Relaxed crystal structures

PrYCo4 (F-43m), relaxed in r2SCAN:
{"group": "F-43m", "cell": {"a": 7.267}, "sites": [["Pr", "4a", 0, 0, 0], ["Y", "4c", 0.25, 0.25, 0.25], ["Co", "16e", 0.6245, 0.6245, 0.6245]]}
